Relaxed point defects in Li3TaSe4 (C2/c)

Each is one defect in a periodic cell, named by the atoms that it adds and removes. Nearby atoms may have rearranged, and its site needn't be the most stable one. Unless it was free, the lattice is the bulk crystal's, which may come from another functional.

Se in place of one Li atom (Li23Se33Ta8, charge -2, atomic moments summing to 0.7 μB), loosely relaxed in r2SCAN+rVV10:
64
Lattice="10.7449 0 -0.0032 0 10.7965 0 -5.0891 0 10.7727" pbc="T T T"
Se 0.052 0.102 0.218
Li 2.612 9.387 1.188
Se 5.472 9.543 1.236
Ta 5.546 1.637 1.27
Se 0.079 3.954 1.299
Li 8.098 3.951 1.318
Se 5.404 4.056 1.302
Ta 0.267 6.592 1.266
Li 5.579 6.845 1.342
Li 8.284 9.443 1.344
Li 2.742 3.926 1.408
Se 2.725 6.596 1.392
Se 7.959 1.33 1.53
Se 8.238 6.619 1.528
Se 2.951 1.276 1.561
Se 0.1 9.034 1.867
Se 5.328 1.27 3.899
Se -0.059 6.548 3.949
Se 0.206 1.291 3.957
Se 5.564 6.709 3.957
Li 2.635 6.848 4.028
Li 8.114 1.445 4.086
Ta 2.603 1.587 4.103
Li 5.445 3.949 4.069
Se 2.785 4.019 4.141
Ta 8.022 6.958 4.101
Li 5.445 9.377 4.083
Se 8.133 9.389 4.118
Li 0.068 3.926 4.171
Se 8.089 4.14 4.198
Se 2.755 9.557 4.166
Li 0.051 9.372 4.339
Li 5.595 1.493 6.526
Se 2.926 1.267 6.616
Li 0.274 1.46 6.622
Se -2.427 6.681 6.608
Li 5.616 6.867 6.581
Ta 3.029 9.263 6.638
Se -2.46 1.422 6.708
Ta -2.359 3.845 6.699
Li 0.221 6.848 6.727
Se 2.89 6.828 6.677
Li -2.404 9.362 6.719
Se 5.486 9.533 6.735
Li 3.046 3.943 6.787
Se 0.099 4.116 6.829
Se 5.73 4.26 6.867
Se 0.344 9.561 6.907
Se 5.584 1.774 9.068
Li 5.368 9.344 9.199
Se 2.756 9.581 9.242
Se -2.56 4.221 9.277
Se -2.312 9.499 9.301
Li 0.103 3.981 9.436
Se 2.966 4.245 9.412
Li 2.92 6.898 9.433
Se 0.279 6.811 9.478
Se 5.605 6.837 9.524
Li -2.397 6.857 9.486
Ta 0.111 9.239 9.543
Se 0.207 1.285 9.559
Li -2.589 1.433 9.575
Ta 5.429 4.196 9.575
Li 3.024 1.489 9.651

Se in place of one Ta atom (Li24Se33Ta7, charge -1), loosely relaxed in r2SCAN+rVV10:
64
Lattice="10.7449 0 -0.0032 0 10.7965 0 -5.0891 0 10.7727" pbc="T T T"
Li 8.108 3.975 1.24
Se 0.055 4.161 1.219
Li 2.744 9.37 1.232
Se 5.437 9.553 1.184
Ta 5.572 1.571 1.288
Se 5.386 3.999 1.287
Li 5.53 6.86 1.34
Ta 0.213 6.981 1.317
Se 0.023 9.412 1.259
Se 8 1.302 1.425
Li 0.154 1.492 1.358
Li 2.698 3.907 1.389
Se 2.641 6.706 1.384
Li 8.08 9.346 1.401
Se 2.872 1.243 1.527
Se 8.233 6.677 1.507
Se 5.325 1.258 3.862
Se -0.012 6.74 3.86
Se 0.201 1.327 3.963
Li 5.626 3.963 4.022
Se 5.539 6.721 3.96
Li 2.664 6.873 4.017
Li 0.087 9.4 3.979
Li 8.064 1.461 4.073
Ta 2.63 1.589 4.113
Se 2.827 4.013 4.118
Se 8.264 4.219 4.091
Ta 7.97 6.928 4.105
Li 5.486 9.391 4.123
Se 8.169 9.41 4.076
Li 0.127 4.013 4.166
Se 2.752 9.561 4.17
Se 2.93 1.224 6.598
Li 0.183 1.445 6.647
Se -2.466 6.721 6.579
Se -2.512 1.445 6.66
Se -2.353 3.873 6.702
Se 2.849 6.786 6.668
Li 5.586 6.796 6.677
Ta 3.041 9.211 6.658
Li -2.359 9.295 6.67
Li 5.614 1.442 6.794
Li 2.997 3.883 6.791
Se 0.094 4.088 6.815
Li 0.173 6.746 6.76
Se 5.477 9.486 6.804
Se 5.594 4.124 6.916
Se 0.335 9.536 6.884
Se 2.75 9.545 9.239
Li -2.511 1.433 9.297
Se -2.675 4.113 9.34
Se -2.392 9.495 9.311
Ta 5.424 3.824 9.439
Li 0.183 3.952 9.38
Se 2.95 4.103 9.383
Li -2.532 6.781 9.445
Li 2.899 6.844 9.394
Li 5.469 9.326 9.415
Li 2.856 1.45 9.511
Se 5.55 1.389 9.514
Se 0.225 6.806 9.494
Ta 0.041 9.233 9.45
Se 0.162 1.243 9.567
Se 5.524 6.653 9.579

Li in place of one Se atom (Li25Se31Ta8, charge +1), relaxed in r2SCAN+rVV10:
64
Lattice="10.7449 0 -0.0032 0 10.7965 0 -5.0891 0 10.7727" pbc="T T T"
Li -0.248 1.404 1.087
Se 0.067 4.08 1.136
Li 8.052 3.862 1.22
Ta 0.14 6.918 1.173
Se -0.019 9.36 1.174
Se 5.35 3.948 1.329
Li 5.491 6.774 1.345
Li 2.682 9.29 1.338
Se 5.355 9.55 1.289
Se 2.667 1.261 1.36
Se 7.961 1.275 1.422
Li 2.72 3.976 1.412
Se 2.588 6.667 1.382
Li 8.027 9.44 1.385
Se 8.226 6.62 1.473
Ta 5.28 1.505 1.592
Li -0.009 8.992 3.67
Ta 3.233 1.427 3.771
Se -0.057 6.607 3.785
Li 8.124 1.571 3.879
Se 5.544 6.726 3.948
Li 5.404 4.089 3.986
Li 2.651 6.601 3.966
Ta 8.006 6.957 4.049
Li 5.494 9.306 3.973
Se 5.645 1.263 4.123
Se 2.594 3.78 4.061
Se 8.128 4.173 4.134
Se 8.24 9.397 4.076
Se 2.414 9.771 4.119
Li 0.012 4.159 4.172
Li 0.662 0.424 5.335
Se 2.751 1.265 6.506
Se -2.085 1.427 6.476
Se 2.842 6.944 6.508
Ta -2.249 3.881 6.64
Se -2.452 6.663 6.558
Li 5.54 6.816 6.606
Li 3.045 4.062 6.655
Li -2.419 9.346 6.704
Se 5.449 9.55 6.669
Li 5.458 1.465 6.782
Se 5.766 4.086 6.816
Se 0.172 4.309 6.819
Ta 3.026 9.4 6.84
Li 0.223 6.909 6.902
Se 0.262 9.493 6.961
Li 0.362 1.925 7.418
Se -2.595 4.097 9.192
Li 2.888 6.768 9.183
Li -2.325 1.409 9.277
Se 2.99 4.067 9.286
Li 5.476 9.328 9.309
Se 2.804 9.48 9.296
Se 5.65 1.375 9.351
Ta 5.42 3.806 9.411
Se -2.469 9.472 9.354
Li 0.098 4.196 9.519
Se 5.563 6.602 9.454
Li -2.422 6.769 9.479
Se 0.258 6.895 9.548
Ta -0.066 9.364 9.512
Li 2.93 1.408 9.592
Se 0.258 1.181 9.696

Li in place of one Se atom (Li25Se31Ta8, charge +3), loosely relaxed in r2SCAN+rVV10:
64
Lattice="10.7449 0 -0.0032 0 10.7965 0 -5.0891 0 10.7727" pbc="T T T"
Li 8.066 3.919 1.191
Se 0.04 4.125 1.211
Se 0.027 9.333 1.226
Li 2.714 9.34 1.203
Se 5.42 9.546 1.191
Se 8.014 1.286 1.339
Ta 5.581 1.578 1.34
Se 5.389 3.997 1.279
Li 5.456 6.847 1.341
Ta 0.258 6.917 1.266
Li 8.084 9.388 1.288
Li 0.016 1.369 1.368
Li 2.722 3.917 1.41
Se 8.207 6.643 1.365
Se 2.67 6.667 1.4
Se 2.892 1.23 1.588
Li 8.032 1.315 3.829
Se -0.08 6.601 3.835
Ta 8.001 6.935 3.803
Se 5.342 1.264 3.901
Se 0.149 1.288 3.989
Li 5.388 3.947 3.982
Se 5.581 6.67 3.978
Li 2.702 6.845 4.022
Li 0.082 9.311 3.954
Se 8.16 9.365 4.023
Ta 2.605 1.569 4.113
Li 0.061 3.926 4.11
Se 2.737 3.998 4.095
Li 5.425 9.336 4.056
Se 2.719 9.554 4.148
Se 8.064 4.104 4.163
Li 0.572 1.254 6.48
Se 2.975 1.253 6.596
Ta -2.497 4.557 6.6
Se 2.852 6.787 6.636
Se -2.389 6.924 6.586
Ta 3.033 9.231 6.62
Li 2.978 3.975 6.671
Li 5.49 6.809 6.694
Li -2.401 9.468 6.657
Se 5.485 9.476 6.744
Li 5.455 1.345 6.764
Se -0.141 3.79 6.782
Se 5.734 4.031 6.845
Li 0.284 6.929 6.755
Se 0.31 9.569 6.869
Li -1.459 2.111 8.035
Se -2.654 3.959 9.16
Se 2.746 9.53 9.215
Se -2.368 9.568 9.231
Se 2.96 4.091 9.276
Li 2.923 6.859 9.285
Li 2.845 1.417 9.443
Se 5.537 1.369 9.448
Li 0.238 4.052 9.437
Se 0.193 6.788 9.44
Li 5.53 9.301 9.362
Ta 5.368 3.812 9.525
Se 5.614 6.568 9.515
Li -2.497 6.866 9.542
Ta 0.104 9.215 9.488
Se 0.174 1.226 9.596
Li -2.771 1.165 10.037

Li in place of one Se atom (Li25Se31Ta8, charge +2, atomic moments summing to 0.7 μB), loosely relaxed in r2SCAN+rVV10:
64
Lattice="10.7449 0 -0.0032 0 10.7965 0 -5.0891 0 10.7727" pbc="T T T"
Li -0.183 1.403 1.088
Se 0.077 4.066 1.15
Li 8.095 3.921 1.222
Ta 0.143 6.926 1.184
Se -0.009 9.365 1.173
Se 5.37 3.968 1.328
Li 5.493 6.815 1.35
Li 2.689 9.281 1.315
Se 5.372 9.552 1.276
Se 2.729 1.239 1.447
Se 7.968 1.287 1.414
Li 2.71 3.973 1.385
Se 2.588 6.665 1.382
Li 8.042 9.363 1.371
Ta 5.416 1.546 1.475
Se 8.225 6.628 1.472
Li -0.02 8.989 3.664
Se -0.059 6.607 3.795
Ta 3.234 1.443 3.882
Li 8.14 1.584 3.912
Se 5.544 6.733 3.948
Li 5.426 4.115 4.043
Li 2.653 6.623 3.958
Li 5.497 9.295 3.983
Se 5.632 1.252 4.061
Se 2.638 3.803 4.068
Li 0.011 4.159 4.144
Se 8.122 4.17 4.132
Ta 8.008 6.966 4.053
Se 8.231 9.405 4.07
Se 2.395 9.76 4.15
Li 0.557 0.398 5.324
Se 2.686 1.299 6.47
Se -2.121 1.426 6.474
Se 2.85 6.918 6.525
Ta -2.256 3.884 6.644
Se -2.458 6.664 6.562
Li 5.558 6.831 6.61
Li 3.046 4.081 6.676
Li -2.44 9.351 6.711
Se 5.423 9.575 6.664
Li 5.477 1.472 6.806
Se 5.763 4.083 6.821
Se 0.166 4.297 6.794
Li 0.206 6.904 6.847
Ta 2.989 9.358 6.82
Se 0.251 9.481 6.974
Li 0.308 1.92 7.392
Li -2.377 1.411 9.245
Se -2.597 4.09 9.201
Li 2.908 6.779 9.243
Se 2.987 4.062 9.296
Li 5.471 9.323 9.307
Se 2.77 9.502 9.292
Se 5.644 1.37 9.363
Ta 5.422 3.806 9.413
Se -2.451 9.472 9.363
Li 0.094 4.151 9.487
Se 5.568 6.598 9.458
Li -2.447 6.772 9.478
Se 0.254 6.849 9.536
Ta -0.033 9.28 9.534
Li 2.935 1.419 9.573
Se 0.24 1.205 9.682

Li in place of one Ta atom (Li25Se32Ta7, charge -4), relaxed in r2SCAN+rVV10:
64
Lattice="10.7449 0 -0.0032 0 10.7965 0 -5.0891 0 10.7727" pbc="T T T"
Li 2.619 3.936 1.238
Se 0.039 4.191 1.24
Se 0.072 9.368 1.234
Li 2.763 9.375 1.236
Se 5.466 9.541 1.189
Ta 5.573 1.565 1.277
Se 5.363 3.979 1.273
Ta 0.212 6.883 1.344
Se 8.009 1.32 1.433
Li 0.171 1.527 1.352
Li 8.153 4.089 1.38
Se 2.677 6.725 1.419
Li 5.574 6.855 1.353
Li 8.14 9.383 1.421
Se 2.883 1.222 1.514
Se 8.237 6.76 1.459
Se 5.322 1.232 3.856
Se 0.216 1.297 3.933
Se -0.018 6.703 3.89
Li 0.007 9.396 3.927
Se 8.161 4.194 4.007
Se 5.478 6.707 3.975
Li 2.636 6.83 4.048
Se 8.164 9.295 3.978
Ta 2.655 1.592 4.107
Se 2.828 3.989 4.064
Li 5.589 3.971 4.065
Li 5.569 9.373 4.146
Li 8.091 1.405 4.151
Ta 7.932 6.716 4.172
Se 2.74 9.523 4.17
Li 0.056 3.995 4.308
Li -2.415 9.569 6.509
Se 2.958 1.217 6.576
Se -2.52 1.287 6.61
Li -0.011 1.589 6.614
Se -2.478 6.797 6.611
Li -2.325 3.866 6.745
Se 2.859 6.79 6.687
Li 5.595 6.782 6.688
Ta 3.029 9.21 6.655
Li 5.743 1.418 6.807
Se 0.248 4.089 6.812
Li 0.171 6.59 6.795
Se 5.469 9.454 6.823
Se 5.484 4.105 6.855
Se 0.354 9.53 6.9
Li 2.764 3.94 6.958
Li -2.494 1.512 9.072
Ta 5.584 3.843 9.306
Li 0.151 3.958 9.272
Se -2.365 9.456 9.338
Se 2.779 9.551 9.252
Se -2.614 4.11 9.41
Li -2.461 6.727 9.445
Ta 0.049 9.225 9.441
Li 5.493 9.331 9.42
Se 5.608 1.391 9.515
Li 2.909 1.49 9.523
Se 3.056 4.098 9.532
Se 0.27 6.792 9.517
Li 2.943 6.786 9.474
Se 0.182 1.222 9.564
Se 5.585 6.652 9.552

Li in place of one Ta atom (Li25Se32Ta7, charge -3, atomic moments summing to 0.6 μB), relaxed in r2SCAN+rVV10:
64
Lattice="10.7449 0 -0.0032 0 10.7965 0 -5.0891 0 10.7727" pbc="T T T"
Se 0.017 4.198 1.247
Se 0.073 9.356 1.234
Li 2.748 9.379 1.227
Se 5.461 9.545 1.192
Li 0.173 1.512 1.342
Ta 5.568 1.572 1.274
Li 2.611 3.93 1.275
Se 5.361 3.986 1.276
Se 8.009 1.333 1.419
Li 8.133 4.069 1.383
Se 2.693 6.715 1.42
Ta 0.242 6.869 1.351
Li 5.569 6.859 1.36
Li 8.144 9.455 1.388
Se 2.883 1.226 1.509
Se 8.239 6.802 1.488
Se 5.325 1.234 3.855
Se 0.216 1.298 3.931
Se -0.015 6.691 3.899
Li 0.015 9.387 3.911
Li 5.569 3.962 4.038
Se 8.165 4.174 4.016
Se 5.483 6.695 3.984
Se 8.167 9.3 3.999
Li 8.101 1.352 4.098
Ta 2.653 1.58 4.1
Se 2.822 3.983 4.077
Li 2.643 6.822 4.053
Li 5.567 9.368 4.132
Ta 7.935 6.669 4.167
Se 2.743 9.521 4.167
Li 0.093 3.991 4.293
Se 2.957 1.208 6.578
Se -2.468 1.32 6.582
Li 0.092 1.498 6.613
Se -2.49 6.793 6.62
Li -2.389 9.496 6.59
Li -2.4 4.02 6.747
Se 2.856 6.784 6.693
Li 5.593 6.788 6.693
Ta 3.026 9.211 6.651
Li 5.735 1.422 6.805
Se 0.201 4.046 6.829
Se 5.477 4.097 6.848
Li 0.146 6.613 6.789
Se 5.473 9.468 6.81
Li 2.762 3.927 6.912
Se 0.356 9.515 6.896
Li -2.503 1.477 9.098
Li 0.159 3.946 9.313
Ta 5.584 3.858 9.298
Se -2.36 9.466 9.328
Se 2.777 9.558 9.25
Se -2.625 4.098 9.413
Li -2.471 6.743 9.448
Li 5.5 9.345 9.418
Se 5.593 1.401 9.509
Li 2.899 1.508 9.52
Se 3.05 4.149 9.526
Se 0.267 6.79 9.513
Li 2.944 6.83 9.46
Ta 0.063 9.22 9.454
Se 0.179 1.229 9.563
Se 5.589 6.656 9.561

Ta in place of one Se atom (Li24Se31Ta9, charge +1, atomic moments summing to 1.3 μB), loosely relaxed in r2SCAN+rVV10:
64
Lattice="10.7449 0 -0.0032 0 10.7965 0 -5.0891 0 10.7727" pbc="T T T"
Se 2.551 6.141 0.449
Li 8.026 3.956 1.235
Ta 0.001 6.77 1.19
Li 2.888 9.49 1.189
Se -0.033 3.983 1.279
Se 5.391 3.977 1.331
Li 5.571 6.761 1.296
Se 0.283 9.203 1.28
Se 5.533 9.528 1.251
Li 0.16 1.206 1.366
Ta 5.635 1.544 1.357
Se 2.925 1.253 1.538
Se 8.058 1.261 1.459
Li 2.692 3.791 1.543
Se 8.191 6.655 1.533
Li 8.286 9.319 1.475
Se 5.367 1.244 3.923
Se 0.017 6.556 3.854
Se 0.228 1.256 3.989
Li 5.523 3.915 3.987
Se 5.576 6.618 3.983
Li 0.13 9.252 3.994
Li 8.134 1.209 4.103
Ta 2.654 1.546 4.136
Se 2.83 3.992 4.132
Se 8.2 4.126 4.11
Li 2.673 6.808 4.086
Se 8.261 9.266 4.122
Se 2.818 9.515 4.124
Li 0.152 3.931 4.229
Ta 8.035 6.756 4.222
Li 5.61 9.318 4.157
Se 2.966 1.233 6.608
Ta -2.36 3.867 6.626
Se 2.817 6.794 6.647
Li 5.422 6.819 6.569
Ta 3.046 9.225 6.61
Li 0.202 1.448 6.666
Li 0.19 6.863 6.71
Li -2.363 9.597 6.677
Li 5.617 1.307 6.781
Se -2.489 1.441 6.768
Li 2.819 3.953 6.77
Se -2.59 6.667 6.818
Se 5.497 9.417 6.833
Se 0.049 4.133 6.929
Se 0.386 9.574 6.884
Se 5.756 4.104 7.063
Ta -3.485 5.281 8.982
Li -1.99 7.511 9.154
Se 2.849 9.587 9.239
Se 2.842 4.081 9.349
Li 2.738 6.952 9.296
Li -2.478 1.583 9.414
Se 5.193 6.645 9.446
Se 0.297 6.918 9.45
Se -2.25 9.777 9.359
Se 5.653 1.245 9.505
Li 0.294 4.034 9.497
Ta 0.22 9.393 9.508
Li 5.558 9.414 9.478
Se 0.237 1.342 9.606
Li 2.864 1.41 9.55
Ta 5.225 3.601 9.64

Ta in place of one Se atom (Li24Se31Ta9, charge +3), loosely relaxed in r2SCAN+rVV10:
64
Lattice="10.7449 0 -0.0032 0 10.7965 0 -5.0891 0 10.7727" pbc="T T T"
Se -0.055 9.288 1.149
Li 2.56 9.328 1.107
Li 8.025 3.823 1.19
Se 0.018 4.088 1.152
Ta 0.225 6.842 1.199
Li -0.122 1.308 1.338
Se 8.158 6.603 1.32
Li 5.415 6.79 1.337
Se 5.273 9.524 1.339
Se 2.708 1.221 1.417
Se 7.895 1.247 1.395
Li 2.648 3.938 1.383
Se 5.312 3.961 1.373
Se 2.642 6.678 1.368
Li 8.011 9.436 1.356
Ta 5.316 1.547 1.59
Li -0.043 8.951 3.628
Li 8.019 1.271 3.831
Se -0.083 6.52 3.766
Ta 7.965 6.835 3.756
Ta 2.879 1.543 3.91
Li 2.61 6.694 3.963
Se 5.523 6.675 3.953
Li 5.582 9.269 4.023
Se 8.211 9.288 4.01
Se 5.449 1.196 4.084
Se 2.545 3.928 4.074
Li 5.355 3.977 4.054
Li -0.08 3.899 4.239
Se 8.072 4.177 4.167
Se 2.434 9.663 4.221
Ta 0.761 0.533 5.436
Se -1.413 1.523 6.025
Se 2.732 1.357 6.642
Li 3.03 4.137 6.65
Se 2.993 6.763 6.572
Se -2.468 6.94 6.569
Li -2.381 9.814 6.578
Ta -2.299 4.532 6.654
Li 5.612 6.765 6.666
Li 0.321 6.862 6.749
Ta 3.07 9.164 6.738
Se 5.464 9.59 6.689
Li 5.51 1.437 6.801
Se 5.813 4.014 6.814
Se 0.161 4.466 6.85
Se 0.371 9.318 6.866
Li 0.489 2.255 7.668
Se -2.584 4.015 9.162
Se -2.419 9.5 9.207
Se 2.721 9.492 9.216
Se 2.96 4.016 9.268
Li 2.925 6.756 9.271
Li 5.486 9.269 9.327
Se 5.624 1.343 9.423
Ta 5.388 3.77 9.43
Li -2.366 1.33 9.489
Se 5.599 6.539 9.461
Li -2.433 6.768 9.475
Se 0.26 6.921 9.507
Li 2.939 1.35 9.633
Li 0.036 4.339 9.58
Se 0.217 1.175 9.721
Ta -0.012 9.37 9.654

Ta in place of one Se atom (Li24Se31Ta9, charge +5), loosely relaxed in r2SCAN+rVV10:
64
Lattice="10.7449 0 -0.0032 0 10.7965 0 -5.0891 0 10.7727" pbc="T T T"
Li 2.576 9.314 1.08
Li -0.068 1.36 1.206
Li 8.063 3.94 1.208
Se 0.017 4.088 1.179
Ta 0.226 6.845 1.225
Se -0.04 9.292 1.181
Se 8.151 6.613 1.329
Se 5.297 9.563 1.311
Se 2.611 1.243 1.364
Ta 5.64 1.508 1.358
Se 5.356 3.901 1.366
Li 2.64 4.019 1.351
Se 2.646 6.694 1.387
Li 5.407 6.774 1.406
Li 8.037 9.307 1.369
Se 8.043 1.257 1.453
Ta 2.917 1.503 3.712
Li -0.079 8.899 3.661
Se -0.097 6.5 3.789
Ta 7.95 6.851 3.757
Li 7.866 1.504 3.921
Se 5.372 1.131 3.986
Li 2.623 6.611 3.983
Se 5.511 6.664 3.984
Li 5.569 9.226 4.021
Se 8.182 9.292 4.003
Se 2.603 3.863 4.062
Li 5.367 3.976 4.099
Se 8.069 4.175 4.236
Se 2.469 9.655 4.236
Li -0.067 3.872 4.293
Ta 0.91 0.494 5.457
Se -1.282 1.443 5.817
Li -2.372 9.801 6.548
Se 2.962 6.743 6.636
Se -2.508 6.985 6.576
Se 2.685 1.397 6.747
Li 3.029 4.157 6.672
Ta -2.361 4.614 6.692
Li 5.584 6.763 6.68
Li 0.248 6.862 6.717
Se 5.436 9.608 6.678
Li 5.469 1.455 6.848
Se 5.792 4.015 6.833
Ta 3.081 9.103 6.796
Se 0.092 4.477 6.857
Se 0.392 9.296 6.865
Li 0.296 2.282 7.594
Se -2.593 4.017 9.158
Se -2.361 9.538 9.187
Se 2.955 4.044 9.299
Li 5.56 9.283 9.346
Se 2.735 9.512 9.259
Se 5.584 1.354 9.41
Li 2.941 6.763 9.35
Li -2.514 1.389 9.463
Ta 5.382 3.805 9.462
Se 5.592 6.556 9.489
Li -2.479 6.787 9.503
Se 0.242 6.848 9.547
Li 2.941 1.414 9.614
Li 0.046 4.268 9.568
Ta 0.039 9.243 9.619
Se 0.194 1.177 9.678

Ta in place of one Se atom (Li24Se31Ta9, charge +7), loosely relaxed in r2SCAN+rVV10:
64
Lattice="10.7449 0 -0.0032 0 10.7965 0 -5.0891 0 10.7727" pbc="T T T"
Li 1.711 2.794 0.247
Se 5.408 9.668 1.032
Se 8.041 1.263 1.168
Se 0.025 4.182 1.158
Se 0.04 9.311 1.196
Li -0.147 1.044 1.31
Li 8.09 3.89 1.253
Se 5.518 3.959 1.26
Se 2.706 6.732 1.327
Li 5.527 6.899 1.305
Li 2.711 9.373 1.332
Se 8.269 6.623 1.393
Ta 0.274 6.911 1.398
Li 8.079 9.328 1.364
Se 3 1.257 1.482
Ta 5.635 1.516 1.555
Li 3.125 4.292 1.809
Li 8.201 1.15 3.716
Li 0.291 3.938 3.809
Se 0.211 1.335 3.906
Li 5.541 3.998 3.852
Se 0.004 6.605 3.88
Se 5.602 6.647 3.946
Ta 8.003 6.878 3.853
Li 0.16 9.351 3.919
Se 5.494 1.297 3.97
Li 2.795 6.828 3.992
Se 8.231 9.288 4.046
Ta 2.609 1.527 4.074
Li 5.547 9.314 4.052
Se 2.837 9.601 4.072
Se 2.833 3.977 4.204
Se 8.339 4.087 4.171
Se -2.3 1.582 6.427
Ta 3.056 9.241 6.547
Li 0.422 1.253 6.556
Se 2.982 1.262 6.565
Ta -2.829 4.24 6.565
Se -2.309 6.63 6.608
Se 2.887 6.812 6.629
Li 5.544 6.922 6.6
Li -2.511 9.384 6.609
Li 5.596 1.262 6.729
Li 2.897 3.99 6.694
Li 0.322 7.03 6.681
Se 5.524 4.124 6.768
Se 0.33 9.542 6.755
Se 5.498 9.473 6.757
Ta -2.182 1.345 8.815
Se -2.336 4.007 9.097
Se 2.826 9.616 9.182
Se -2.36 9.712 9.232
Li 3.084 1.404 9.299
Se 2.996 4.078 9.298
Li 2.952 6.943 9.311
Ta 0.323 9.285 9.304
Se 0.199 1.43 9.408
Se 5.985 1.596 9.405
Se 5.667 6.715 9.45
Se 0.212 6.886 9.38
Li 5.526 9.579 9.357
Li 0.306 4.223 9.546
Ta 5.346 4.254 9.46
Li -2.454 6.933 9.47

Ta in place of one Se atom (Li24Se31Ta9, charge -1), loosely relaxed in r2SCAN+rVV10:
64
Lattice="10.7449 0 -0.0032 0 10.7965 0 -5.0891 0 10.7727" pbc="T T T"
Se 5.026 3.922 0.98
Se 0.577 4.135 1.013
Ta 5.498 1.415 1.231
Li 7.934 4.116 1.243
Se 8.333 6.735 1.247
Se 0.089 9.332 1.229
Li 2.76 9.346 1.202
Se 5.476 9.494 1.174
Li 0.132 1.304 1.331
Li 5.558 6.776 1.27
Ta 0.37 6.889 1.378
Se 7.935 1.426 1.478
Se 2.819 6.758 1.517
Li 8.147 9.428 1.497
Se 2.846 1.11 1.618
Li 2.79 3.556 1.919
Ta 7.956 6.58 3.744
Se 0.012 6.577 3.837
Se 5.34 1.252 3.87
Li 5.575 3.967 3.913
Se 8.193 4.114 3.871
Se 5.515 6.653 3.871
Li 0.048 9.342 3.913
Se 0.208 1.28 3.996
Li 2.674 6.744 4.101
Se 8.201 9.159 4.078
Li 5.578 9.348 4.105
Li 8.101 1.4 4.219
Ta 2.661 1.461 4.243
Se 2.763 9.473 4.225
Li 0.086 3.91 4.277
Se 2.852 3.909 4.324
Se -2.477 6.583 6.387
Li 5.612 6.769 6.567
Li -2.309 9.841 6.59
Se 2.935 1.129 6.708
Li 0.078 1.474 6.681
Se 2.888 6.701 6.685
Ta 3.06 9.128 6.705
Se -2.495 1.632 6.839
Se 5.791 4.106 6.775
Li 0.124 6.742 6.77
Se 5.499 9.403 6.829
Li 5.684 1.349 6.909
Li 2.792 3.852 6.945
Se 0.089 4.112 6.873
Se 0.349 9.448 6.862
Ta -2.374 4.164 7.461
Li -2.641 7.512 8.572
Li 0.521 3.847 9.293
Ta 5.701 3.945 9.257
Li 2.737 6.685 9.317
Se 2.694 9.343 9.288
Se -2.407 9.771 9.336
Li -2.633 1.689 9.434
Se 3.091 4.16 9.427
Ta -0.01 9.241 9.411
Li 5.421 9.638 9.435
Se 0.178 1.179 9.517
Se 5.529 1.439 9.532
Se 5.993 6.573 9.544
Se -0.39 6.744 9.468
Li 2.93 1.54 9.608
Ta -2.615 5.023 10.079

Ta in place of one Se atom (Li24Se31Ta9, charge -3), loosely relaxed in r2SCAN+rVV10:
64
Lattice="10.7449 0 -0.0032 0 10.7965 0 -5.0891 0 10.7727" pbc="T T T"
Li 8.063 4.049 1.112
Se 0.102 4.107 1.11
Ta 0.145 6.883 1.139
Se 0.057 9.342 1.198
Li 2.754 9.482 1.164
Se 5.438 9.588 1.208
Se 5.386 3.913 1.27
Li 5.491 6.837 1.346
Se 8.072 1.349 1.441
Li 0.199 1.456 1.387
Se 2.617 6.693 1.398
Ta 5.546 1.42 1.523
Se 8.256 6.688 1.459
Li 8.084 9.391 1.504
Se 2.755 1.327 1.57
Li 2.762 3.949 1.557
Li -0.033 8.616 3.573
Se -0.016 6.325 3.753
Li 7.635 1.192 3.89
Li 5.289 4.012 3.935
Se 8.08 4.023 3.927
Se 5.208 1.201 3.962
Li 2.676 6.507 4.042
Se 5.622 6.754 3.961
Se 8.445 9.345 4.132
Ta 2.145 1.367 4.224
Se 2.672 3.91 4.153
Ta 8.104 6.541 4.215
Li 5.768 9.361 4.15
Se 2.125 9.643 4.19
Li 0.083 3.609 4.305
Ta -0.229 0.375 4.608
Se -1.995 1.558 6.125
Ta -2.382 4.398 6.365
Li 5.498 6.944 6.583
Se 2.816 6.967 6.626
Se 2.926 1.277 6.735
Li 5.493 1.314 6.74
Li 2.874 4.181 6.661
Se -2.416 6.917 6.685
Se 5.377 9.514 6.721
Se 5.777 4.032 6.75
Se 0.082 4.309 6.804
Li -2.773 9.817 6.812
Se 0.268 9.827 6.781
Li 0.268 6.84 6.911
Li 0.483 1.839 7.125
Ta 2.694 9.422 7.068
Se -2.566 4.071 9.094
Se 3.126 4.093 9.247
Li 5.924 9.296 9.224
Ta 0.436 9.405 9.247
Li 2.895 6.763 9.337
Se -2.232 9.56 9.334
Ta 5.624 3.749 9.41
Li 0.124 4.147 9.445
Se 5.621 6.617 9.427
Se 5.653 1.33 9.452
Li 2.896 1.492 9.476
Li -2.38 6.92 9.529
Se 0.28 6.919 9.506
Se 3.013 9.528 9.545
Se 0.26 1.285 9.642
Li -2.395 1.345 9.669
